Relaxed structures from a DFT study of these cases:
- the B step (close-packed, with a triangular microfacet) on the (111) surface of Ag (Fm-3m); unreconstructed, one layer high, from the vicinal (775) surface with terraces 15.7 Å wide
- the (775) surface of Ag (Fm-3m); unreconstructed, vicinal to (111)

They can include metastable forms, forms that only their symmetry keeps from distorting, and reference structures, such as a clean host or a free molecule. Many lattices were held, and may come from another functional.

A slab (49 Ag atoms), relaxed in PBEsol:
49
Lattice="2.8675 0 0 1.4338 15.9012 0 0 0 29.6" pbc="T T F"
Ag 2.868 4.742 6.145
Ag 1.434 7.152 6.445
Ag 2.868 9.575 6.81
Ag 1.434 12.007 7.165
Ag 2.868 14.443 7.517
Ag 2.868 0.976 7.845
Ag 1.434 3.405 8.166
Ag 2.868 5.915 8.636
Ag 1.434 8.389 8.987
Ag 2.868 10.852 9.35
Ag 1.434 13.311 9.707
Ag 2.868 15.773 10.052
Ag 2.868 2.327 10.397
Ag 1.434 4.759 10.786
Ag 2.868 7.225 11.162
Ag 1.434 9.69 11.524
Ag 2.868 12.154 11.889
Ag 1.434 14.615 12.243
Ag 1.434 1.167 12.598
Ag 2.868 3.612 12.972
Ag 1.434 6.069 13.342
Ag 2.868 8.531 13.708
Ag 1.434 10.992 14.071
Ag 2.868 13.448 14.434
Ag 0 0 14.8
Ag 1.434 2.453 15.166
Ag 2.868 4.909 15.529
Ag 1.434 7.37 15.892
Ag 2.868 9.832 16.258
Ag 1.434 12.289 16.628
Ag 2.868 14.734 17.002
Ag 2.868 1.286 17.357
Ag 1.434 3.748 17.711
Ag 2.868 6.212 18.076
Ag 1.434 8.676 18.438
Ag 2.868 11.142 18.814
Ag 1.434 13.574 19.203
Ag 1.434 0.129 19.548
Ag 2.868 2.591 19.893
Ag 1.434 5.049 20.25
Ag 2.868 7.512 20.613
Ag 1.434 9.986 20.964
Ag 2.868 12.496 21.434
Ag 1.434 14.925 21.755
Ag 1.434 1.458 22.083
Ag 2.868 3.894 22.435
Ag 1.434 6.327 22.79
Ag 2.868 8.749 23.155
Ag 1.434 11.16 23.455

A slab (35 Ag atoms), relaxed in PBEsol:
35
Lattice="2.8675 0 0 1.4338 15.9012 0 0 0 24.4" pbc="T T F"
Ag 2.868 6.035 6.105
Ag 1.434 8.449 6.391
Ag 2.868 10.876 6.743
Ag 1.434 13.305 7.108
Ag 2.868 15.735 7.472
Ag 2.868 2.266 7.797
Ag 1.434 4.694 8.123
Ag 2.868 7.214 8.588
Ag 1.434 9.694 8.926
Ag 2.868 12.154 9.297
Ag 1.434 14.605 9.668
Ag 1.434 1.166 10.013
Ag 2.868 3.624 10.359
Ag 1.434 6.059 10.745
Ag 2.868 8.529 11.107
Ag 1.434 10.99 11.473
Ag 2.868 13.444 11.852
Ag 0 0 12.2
Ag 1.434 2.457 12.548
Ag 2.868 4.911 12.927
Ag 1.434 7.372 13.293
Ag 2.868 9.843 13.655
Ag 1.434 12.277 14.041
Ag 2.868 14.735 14.387
Ag 2.868 1.296 14.732
Ag 1.434 3.747 15.103
Ag 2.868 6.208 15.474
Ag 1.434 8.687 15.812
Ag 2.868 11.208 16.277
Ag 1.434 13.636 16.603
Ag 1.434 0.167 16.928
Ag 2.868 2.596 17.292
Ag 1.434 5.025 17.657
Ag 2.868 7.452 18.009
Ag 1.434 9.866 18.295
